Relaxed structures: Fm-3m Au(110) on Fm-3m Cs2PtCl6(110)

6 cells of Au(110) on 1 of Cs2PtCl6(110), with [1-1-1] along [1-10]; the film is strained by +0.8% and +0.8% in the plane and −1.0% along its normal. The learned potential PET-MAD placed the film on the substrate, for up to three pairs of terminations. DFT then relaxed up to 6 Å on each side of the interface, with the rest of the substrate held and the rest of the film rigid, and the same atoms of each slab alone.

The interface (Au48Cl36Cs12Pt6), relaxed in r2SCAN+rVV10:
102
Lattice="7.1792 0 0 0 10.153 0 0 0 48" pbc="T T F"
Cl 1.934 5.071 7.446
Cl 5.24 5.074 7.441
Cs 0.004 2.634 9.105
Cl 3.589 2.735 9.085
Pt 3.588 5.075 9.086
Cl 3.586 7.416 9.082
Cs 0 7.516 9.109
Cl 1.934 5.073 10.756
Cl 5.246 5.074 10.752
Cl 1.645 10.152 11.001
Cl 5.535 10.151 11.002
Pt 0.001 0.001 12.669
Cl 0 2.339 12.669
Cs 3.59 2.548 12.681
Cs 3.593 7.604 12.678
Cl 0 7.816 12.672
Cl 1.654 0 14.326
Cl 5.526 0 14.326
Cl 1.936 5.077 14.608
Cl 5.243 5.077 14.608
Cs 0 2.538 16.262
Cl 3.59 2.738 16.262
Pt 3.59 5.077 16.262
Cl 3.59 7.415 16.262
Cs 0 7.615 16.262
Cl 1.936 5.077 17.916
Cl 5.243 5.077 17.916
Cl 1.654 0 18.198
Cl 5.526 0 18.198
Pt 0 0 19.852
Cl 0 2.339 19.852
Cs 3.59 2.538 19.852
Cs 3.59 7.615 19.852
Cl 0 7.814 19.852
Cl 1.654 0 21.505
Cl 5.526 0 21.505
Cl 1.936 5.077 21.787
Cl 5.243 5.077 21.787
Cs 7.172 2.534 23.43
Cl 3.591 2.739 23.449
Pt 3.59 5.079 23.441
Cl 3.587 7.42 23.441
Cs 0.003 7.632 23.425
Cl 1.936 5.077 25.102
Cl 5.249 5.086 25.097
Cl 1.703 0.053 25.247
Cl 5.463 10.137 25.315
Pt 0.014 0.001 26.929
Cl 7.136 2.34 27.028
Cs 3.617 2.574 27.005
Cs 3.599 7.608 26.987
Cl 0.066 7.816 26.977
Cl 1.774 0.104 28.513
Cl 5.515 10.008 28.63
Au 7.072 2.608 30.637
Au 2.239 4.26 30.608
Au 4.551 5.975 30.615
Au 6.907 7.623 30.643
Au 4.609 0.953 30.725
Au 2.177 9.252 30.752
Au 2.226 1.748 31.95
Au 4.622 3.461 31.908
Au 6.982 5.116 31.894
Au 2.168 6.756 31.931
Au 6.992 0.048 32.007
Au 4.58 8.489 31.961
Au 4.583 0.897 33.501
Au 6.983 2.597 33.464
Au 2.196 4.287 33.478
Au 4.6 5.944 33.479
Au 6.99 7.641 33.472
Au 2.208 9.338 33.505
Au 6.985 0.046 34.883
Au 2.19 1.75 34.877
Au 4.593 3.436 34.863
Au 6.987 5.117 34.851
Au 2.203 6.8 34.87
Au 4.605 8.487 34.877
Au 4.595 0.89 36.35
Au 6.989 2.582 36.35
Au 2.202 4.274 36.35
Au 4.595 5.966 36.35
Au 6.989 7.658 36.35
Au 2.202 9.35 36.35
Au 6.99 0.043 37.741
Au 2.203 1.735 37.741
Au 4.597 3.427 37.741
Au 6.99 5.12 37.741
Au 2.203 6.812 37.741
Au 4.597 8.504 37.741
Au 4.593 0.882 39.325
Au 6.986 2.575 39.325
Au 2.2 4.267 39.325
Au 4.593 5.959 39.325
Au 6.986 7.651 39.325
Au 2.2 9.343 39.325
Au 6.987 0.035 40.551
Au 2.201 1.727 40.551
Au 4.594 3.419 40.551
Au 6.987 5.111 40.551
Au 2.201 6.803 40.551
Au 4.594 8.496 40.551

The strained slab of Fm-3m Au(110) alone (Au48), relaxed in r2SCAN+rVV10:
48
Lattice="7.1792 0 0 0 10.153 0 0 0 23.04" pbc="T T F"
Au 4.591 0.894 6.583
Au 6.988 2.579 6.583
Au 2.205 4.269 6.582
Au 4.595 5.968 6.583
Au 6.98 7.661 6.581
Au 2.194 9.353 6.582
Au 6.982 0.044 7.821
Au 2.199 1.736 7.822
Au 4.598 3.431 7.82
Au 6.99 5.121 7.813
Au 2.197 6.812 7.811
Au 4.587 8.507 7.817
Au 4.593 0.893 9.4
Au 6.986 2.587 9.399
Au 2.201 4.278 9.399
Au 4.593 5.97 9.398
Au 6.987 7.662 9.398
Au 2.201 9.353 9.399
Au 6.987 0.048 10.767
Au 2.2 1.741 10.768
Au 4.595 3.433 10.767
Au 6.987 5.126 10.765
Au 2.201 6.817 10.766
Au 4.595 8.508 10.767
Au 4.594 0.895 12.258
Au 6.987 2.587 12.258
Au 2.201 4.279 12.258
Au 4.594 5.971 12.258
Au 6.987 7.663 12.258
Au 2.201 9.356 12.258
Au 6.989 0.048 13.649
Au 2.202 1.74 13.649
Au 4.596 3.433 13.649
Au 6.989 5.125 13.649
Au 2.202 6.817 13.649
Au 4.596 8.509 13.649
Au 4.592 0.888 15.233
Au 6.985 2.58 15.233
Au 2.199 4.272 15.233
Au 4.592 5.964 15.233
Au 6.985 7.656 15.233
Au 2.199 9.348 15.233
Au 6.986 0.04 16.459
Au 2.2 1.732 16.459
Au 4.593 3.424 16.459
Au 6.986 5.117 16.459
Au 2.2 6.809 16.459
Au 4.593 8.501 16.459
